Crystal record: CaTeO4 (P2/c)

CaTeO4 was derived from CaWO4 (P2/c; itself a constructed crystal) by replacing W by Te.

We optimised the atoms and lattice with plane-wave r2SCAN in our DFT code, keeping the symmetry. We then ran G0W0@HSE06 (VASP) on the result. For comparison we relaxed it with PBEsol (our DFT code).

Computing times, on virtual CPUs of a shared AMD EPYC server
Method | k-points | One run
r2SCAN (our DFT code) | 5×5×5 | 59 s on 1 CPU
PBEsol (our DFT code) | 5×5×5 | 39 s on 1 CPU
r2SCAN+D3(BJ)-ATM (our DFT code) | 5×5×5 | 26 s on 1 CPU
DD-PBE0+SOC (our DFT code) | 3×3×3 | 3.3 min on 2 CPUs
HSE06 (our DFT code) | 3×3×3 | 61 s on 1 CPU
G0W0@HSE06 (VASP) | 2×2×2 | not given
evGW0@PBEsol (VASP) | 2×2×2 | not given
G0W0+BSE (VASP) | 4×4×4 | not given
One run is the wall time to compute the 12-atom cell from scratch, at fixed geometry with those k-points, plus any analysis of its bands, orbitals and charges, which differs between methods. One run of DD-PBE0+SOC (our DFT code) leaves out the run for its permittivity. Semilocal runs correct the energies, forces and stresses of HSE06 (our DFT code) for a coarse k-mesh, and a single run's time leaves them out. The time of a method with +BSE in its name includes its semilocal bands and screening, but not the run whose gap it borrows.

The G0W0@HSE06 gap is rough, as its basis and k-mesh aren't fully converged. Spin-orbit coupling is left out of the properties listed below, though the crystal holds Te.

The crystal is monoclinic (P2/c). Its primitive cell in POSCAR format:
CaTeO4
1.0
0 -0.3564 5.175
5.8352 0 0
0 5.2264 -0.0102
O Ca Te
8 2 2
Direct
0.2549 0.1363 0.1212
0.7451 0.8637 0.8788
0.7451 0.1363 0.3788
0.2549 0.8637 0.6212
0.3015 0.406 0.5548
0.6985 0.594 0.4452
0.6985 0.406 0.9452
0.3015 0.594 0.0548
0 0.1769 0.75
0 0.8231 0.25
0.5 0.6588 0.75
0.5 0.3412 0.25

Property | Method and value
Band gap (eV) | r2SCAN gives 2.70, G0W0@HSE06 gives 5.13, PBEsol gives 1.97
Formation energy (eV/atom) | r2SCAN gives −1.933, PBEsol gives −1.837
Volume per atom (Å³) | r2SCAN gives 13.15, PBEsol gives 13.13
Mean static permittivity | r2SCAN gives 10.4, PBEsol gives 11.5

In r2SCAN the gap is direct; the valence edge is mainly O p; the conduction edge is mainly O p and Te s. The self-consistent evGW0@PBEsol in the program VASP gives a band gap of 4.70 eV. Excitons were added by the Bethe-Salpeter equation (G0W0+BSE, in VASP), on r2SCAN bands moved rigidly to the gap of G0W0@HSE06. In tests, such excitons' binding energies lay 10 to 90% above those of published calculations. The ions are held still. In a polar crystal their screening weakens the real binding, at times severalfold if it is well under 1 eV. The equation's k-mesh and limited bands can put its refractive index 5% off, or 10% near the absorption edge. Too narrow a borrowed gap puts the excitons too low by as much, and an index too high. In G0W0+BSE, the lowest direct exciton's binding energy is 1.01 eV and the mean refractive index at 589 nm is 1.86. The binding energy counts from the smallest direct gap, and that exciton is dark or weak.

At 0 K, r2SCAN finds no imaginary vibration at the zone centre.